Relaxed structures from a DFT study of Al(CH3)2Cl adsorbed on Al/Ni-terminated NiAl(110)

They can include metastable forms and reference structures, such as a clean host or a free molecule. Learned potentials proposed many of the starting structures, and made any amorphous part.

A slab (Al33C2ClH6Ni32), relaxed in rev-vdW-DF2 with the first 32 atoms held:
74
Lattice="9.9787 0 0 -3.3262 9.408 0 0 0 22.5" pbc="T T F"
Ni 0 0 6
Al 2.495 0 6
Ni 4.989 0 6
Al 7.484 0 6
Al -0.832 2.352 6
Ni 1.663 2.352 6
Al 4.158 2.352 6
Ni 6.652 2.352 6
Ni -1.663 4.704 6
Al 0.832 4.704 6
Ni 3.326 4.704 6
Al 5.821 4.704 6
Al -2.495 7.056 6
Ni 0 7.056 6
Al 2.495 7.056 6
Ni 4.989 7.056 6
Al 0.832 1.176 8.037
Ni 3.326 1.176 8.037
Al 5.821 1.176 8.037
Ni 8.316 1.176 8.037
Ni 0 3.528 8.037
Al 2.495 3.528 8.037
Ni 4.989 3.528 8.037
Al 7.484 3.528 8.037
Al -0.832 5.88 8.037
Ni 1.663 5.88 8.037
Al 4.158 5.88 8.037
Ni 6.653 5.88 8.037
Ni -1.663 8.232 8.037
Al 0.832 8.232 8.037
Ni 3.326 8.232 8.037
Al 5.821 8.232 8.037
Ni 1.655 2.35 10.023
Al 9.139 2.339 10.045
Al 4.16 2.352 10.042
Ni 6.65 2.354 10.033
Ni -1.656 4.698 10.023
Al 5.83 4.703 10.049
Al -2.489 7.056 10.044
Ni 4.985 7.069 10.025
Ni -3.322 9.406 10.03
Ni 1.669 9.399 10.03
Al 2.492 0.002 10.051
Al 7.483 0 10.066
Al 0.848 4.722 10.097
Ni 3.323 4.709 10.066
Al 2.484 7.035 10.079
Ni 0.014 7.056 10.063
Ni -0.028 3.482 11.948
Ni 3.332 1.185 11.962
Ni 8.318 1.172 11.99
Ni 4.99 3.521 11.971
Ni 6.673 5.886 11.968
Ni -1.658 8.226 11.975
Ni 3.313 8.197 12.014
Al 2.502 3.491 12.131
Al -0.851 5.87 12.128
Ni 1.703 5.908 12.139
Al 4.227 5.882 12.111
Al 0.823 8.278 12.149
Al 0.838 1.166 12.173
Al 5.831 1.173 12.155
Al 7.48 3.527 12.171
Al 5.828 8.237 12.155
Al 2.658 7.479 14.388
Cl 1.663 5.376 14.505
H 0.233 8.57 14.819
H 4.995 6.452 15.039
H 4.878 0.279 15.229
C 1.258 8.625 15.22
H 4.951 8.206 15.342
C 4.355 7.279 15.386
H 1.204 8.276 16.268
H 4.105 7.085 16.444

A slab (Al33C2ClH6Ni32), relaxed in rev-vdW-DF2 with the first 32 atoms held:
74
Lattice="9.9787 0 0 -3.3262 9.408 0 0 0 22.5" pbc="T T F"
Ni 0 0 6
Al 2.495 0 6
Ni 4.989 0 6
Al 7.484 0 6
Al -0.832 2.352 6
Ni 1.663 2.352 6
Al 4.158 2.352 6
Ni 6.652 2.352 6
Ni -1.663 4.704 6
Al 0.832 4.704 6
Ni 3.326 4.704 6
Al 5.821 4.704 6
Al -2.495 7.056 6
Ni 0 7.056 6
Al 2.495 7.056 6
Ni 4.989 7.056 6
Al 0.832 1.176 8.037
Ni 3.326 1.176 8.037
Al 5.821 1.176 8.037
Ni 8.316 1.176 8.037
Ni 0 3.528 8.037
Al 2.495 3.528 8.037
Ni 4.989 3.528 8.037
Al 7.484 3.528 8.037
Al -0.832 5.88 8.037
Ni 1.663 5.88 8.037
Al 4.158 5.88 8.037
Ni 6.653 5.88 8.037
Ni -1.663 8.232 8.037
Al 0.832 8.232 8.037
Ni 3.326 8.232 8.037
Al 5.821 8.232 8.037
Al 7.485 0.003 10.047
Ni 1.68 2.346 10.036
Al 4.167 2.361 10.039
Ni 6.648 2.354 10.037
Al 0.826 4.703 10.046
Ni 3.327 4.704 10.023
Ni 8.315 4.698 10.023
Al 7.48 7.049 10.049
Ni 4.989 7.058 10.026
Ni 6.645 9.406 10.023
Al -0.829 2.351 10.051
Al 5.82 4.709 10.055
Ni 0.006 7.074 10.075
Al 2.494 7.056 10.058
Al -0.835 9.404 10.069
Ni 1.65 9.4 10.058
Ni 3.346 1.218 11.99
Ni 8.317 1.18 11.974
Ni -0.002 3.524 11.97
Ni 4.987 3.543 11.974
Ni 1.649 5.872 11.96
Ni 6.642 5.881 11.981
Ni -1.692 8.21 11.961
Ni 3.328 8.243 11.956
Al 0.839 1.172 12.147
Al 5.825 1.181 12.149
Al 2.485 3.538 12.148
Al 7.485 3.534 12.161
Al -0.848 5.862 12.153
Al 4.146 5.889 12.161
Al 5.811 8.234 12.168
Al 0.824 8.239 12.34
Al 3.756 1.205 14.457
Cl 0.699 8.259 14.703
H 6.4 1.399 14.851
H 1.244 1.034 15.156
C 5.468 1.845 15.237
H 5.563 2.94 15.15
H 1.82 2.708 15.334
C 2.108 1.65 15.453
H 5.425 1.59 16.313
H 2.289 1.473 16.528

A slab (Al33C2ClH6Ni32), relaxed in rev-vdW-DF2 with the first 32 atoms held:
74
Lattice="9.9787 0 0 -3.3262 9.408 0 0 0 22.5" pbc="T T F"
Ni 0 0 6
Al 2.495 0 6
Ni 4.989 0 6
Al 7.484 0 6
Al -0.832 2.352 6
Ni 1.663 2.352 6
Al 4.158 2.352 6
Ni 6.652 2.352 6
Ni -1.663 4.704 6
Al 0.832 4.704 6
Ni 3.326 4.704 6
Al 5.821 4.704 6
Al -2.495 7.056 6
Ni 0 7.056 6
Al 2.495 7.056 6
Ni 4.989 7.056 6
Al 0.832 1.176 8.037
Ni 3.326 1.176 8.037
Al 5.821 1.176 8.037
Ni 8.316 1.176 8.037
Ni 0 3.528 8.037
Al 2.495 3.528 8.037
Ni 4.989 3.528 8.037
Al 7.484 3.528 8.037
Al -0.832 5.88 8.037
Ni 1.663 5.88 8.037
Al 4.158 5.88 8.037
Ni 6.653 5.88 8.037
Ni -1.663 8.232 8.037
Al 0.832 8.232 8.037
Ni 3.326 8.232 8.037
Al 5.821 8.232 8.037
Ni 0 0.006 10.023
Ni 4.989 0 10.023
Al 7.489 0.001 10.046
Ni 1.667 2.35 10.037
Al 4.148 2.342 10.039
Ni 6.635 2.358 10.036
Ni -1.656 4.706 10.023
Al 0.831 4.702 10.047
Al -2.491 7.063 10.049
Ni 0.001 7.055 10.026
Al 9.144 2.353 10.051
Ni 3.34 4.713 10.057
Al 5.824 4.707 10.07
Ni 4.983 7.038 10.075
Al 2.496 7.057 10.058
Al -0.831 9.403 10.055
Ni 3.329 1.161 11.974
Ni 8.318 1.18 11.97
Ni -0.002 3.524 11.973
Ni 4.968 3.484 11.99
Ni 1.663 5.87 11.956
Ni 6.682 5.902 11.962
Ni -1.653 8.231 11.981
Ni 3.34 8.239 11.96
Al 5.831 1.165 12.148
Al 2.489 3.523 12.147
Al 7.476 3.532 12.147
Al 0.83 1.17 12.161
Al -0.821 5.878 12.167
Al 0.843 8.223 12.162
Al 5.837 8.25 12.153
Al 4.166 5.873 12.342
Al 4.541 3.488 14.454
Cl 4.295 5.846 14.704
H 1.89 3.314 14.839
H 2.72 1.773 15.152
C 2.819 2.869 15.231
H 7.051 3.632 15.165
H 6.46 1.962 15.329
C 6.181 3.021 15.454
H 2.862 3.132 16.304
H 5.998 3.192 16.53

A slab (Al33C2ClH6Ni32), relaxed in rev-vdW-DF2 with the first 32 atoms held:
74
Lattice="9.9787 0 0 -3.3262 9.408 0 0 0 22.5" pbc="T T F"
Ni 0 0 6
Al 2.495 0 6
Ni 4.989 0 6
Al 7.484 0 6
Al -0.832 2.352 6
Ni 1.663 2.352 6
Al 4.158 2.352 6
Ni 6.652 2.352 6
Ni -1.663 4.704 6
Al 0.832 4.704 6
Ni 3.326 4.704 6
Al 5.821 4.704 6
Al -2.495 7.056 6
Ni 0 7.056 6
Al 2.495 7.056 6
Ni 4.989 7.056 6
Al 0.832 1.176 8.037
Ni 3.326 1.176 8.037
Al 5.821 1.176 8.037
Ni 8.316 1.176 8.037
Ni 0 3.528 8.037
Al 2.495 3.528 8.037
Ni 4.989 3.528 8.037
Al 7.484 3.528 8.037
Al -0.832 5.88 8.037
Ni 1.663 5.88 8.037
Al 4.158 5.88 8.037
Ni 6.653 5.88 8.037
Ni -1.663 8.232 8.037
Al 0.832 8.232 8.037
Ni 3.326 8.232 8.037
Al 5.821 8.232 8.037
Ni 4.986 0.003 10.037
Ni 9.977 0 10.026
Al 4.152 2.34 10.039
Ni 1.664 2.351 10.023
Al 0.83 4.709 10.046
Ni 3.337 4.69 10.036
Al -2.489 7.062 10.049
Ni 0.006 7.058 10.022
Ni 4.989 7.063 10.023
Al 4.156 9.407 10.047
Al -0.831 2.353 10.058
Ni 6.656 2.367 10.058
Al 5.823 4.708 10.07
Ni 8.301 4.692 10.075
Al 2.497 7.053 10.051
Al -0.837 9.407 10.055
Ni 3.312 1.174 11.974
Ni 8.306 1.172 11.956
Ni 0.003 3.543 11.96
Ni 4.955 3.493 11.99
Ni 1.666 5.883 11.97
Ni 6.664 5.915 11.961
Ni -1.667 8.241 11.981
Ni 3.323 8.229 11.973
Al 5.818 1.169 12.149
Al 2.482 3.534 12.149
Al 4.164 5.874 12.147
Al 0.82 1.184 12.161
Al -0.82 5.901 12.152
Al 0.826 8.228 12.16
Al 5.816 8.241 12.167
Al 7.475 3.534 12.341
Al 5.106 3.083 14.453
Cl 7.407 3.649 14.703
H 5.846 0.528 14.827
H 4.116 0.783 15.152
C 5.112 1.249 15.223
H 4.376 5.487 15.17
H 3.018 4.351 15.346
C 4.11 4.458 15.462
H 5.353 1.378 16.295
H 4.344 4.346 16.535

A slab (Al33C2ClH6Ni32), relaxed in rev-vdW-DF2 with the first 32 atoms held:
74
Lattice="9.9787 0 0 -3.3262 9.408 0 0 0 22.5" pbc="T T F"
Ni 0 0 6
Al 2.495 0 6
Ni 4.989 0 6
Al 7.484 0 6
Al -0.832 2.352 6
Ni 1.663 2.352 6
Al 4.158 2.352 6
Ni 6.652 2.352 6
Ni -1.663 4.704 6
Al 0.832 4.704 6
Ni 3.326 4.704 6
Al 5.821 4.704 6
Al -2.495 7.056 6
Ni 0 7.056 6
Al 2.495 7.056 6
Ni 4.989 7.056 6
Al 0.832 1.176 8.037
Ni 3.326 1.176 8.037
Al 5.821 1.176 8.037
Ni 8.316 1.176 8.037
Ni 0 3.528 8.037
Al 2.495 3.528 8.037
Ni 4.989 3.528 8.037
Al 7.484 3.528 8.037
Al -0.832 5.88 8.037
Ni 1.663 5.88 8.037
Al 4.158 5.88 8.037
Ni 6.653 5.88 8.037
Ni -1.663 8.232 8.037
Al 0.832 8.232 8.037
Ni 3.326 8.232 8.037
Al 5.821 8.232 8.037
Ni 4.987 0.007 10.026
Al -0.826 2.346 10.046
Ni 6.656 2.348 10.034
Al 4.166 2.357 10.048
Ni 8.315 4.698 10.023
Ni -0.004 7.057 10.024
Al 2.497 7.057 10.043
Ni 4.988 7.057 10.025
Ni -3.325 9.403 10.028
Ni 1.689 2.363 10.067
Al 0.829 4.704 10.061
Ni 3.315 4.685 10.074
Al 5.822 4.707 10.051
Al 7.482 7.048 10.052
Al -0.834 9.405 10.059
Al 4.161 9.405 10.054
Ni 3.366 1.2 11.997
Ni 8.319 1.173 11.976
Ni -0.006 3.511 11.959
Ni 5.002 3.53 11.961
Ni 1.671 5.899 11.958
Ni 6.655 5.871 11.979
Ni -1.674 8.205 11.969
Ni 3.328 8.227 11.97
Al 0.842 1.163 12.135
Al 0.831 8.238 12.14
Al 5.828 1.163 12.166
Al 7.493 3.528 12.16
Al -0.824 5.869 12.161
Al 4.171 5.891 12.152
Al 5.821 8.227 12.166
Al 2.482 3.535 12.349
Al 3.675 1.501 14.474
Cl 2.576 3.586 14.719
H 5.897 2.788 15.015
H 1.429 0.306 15.081
H 6.212 1.036 15.075
C 5.46 1.815 15.286
H -0.527 8.604 15.277
C 2.477 0.241 15.415
H 5.303 1.814 16.381
H 2.502 0.463 16.497
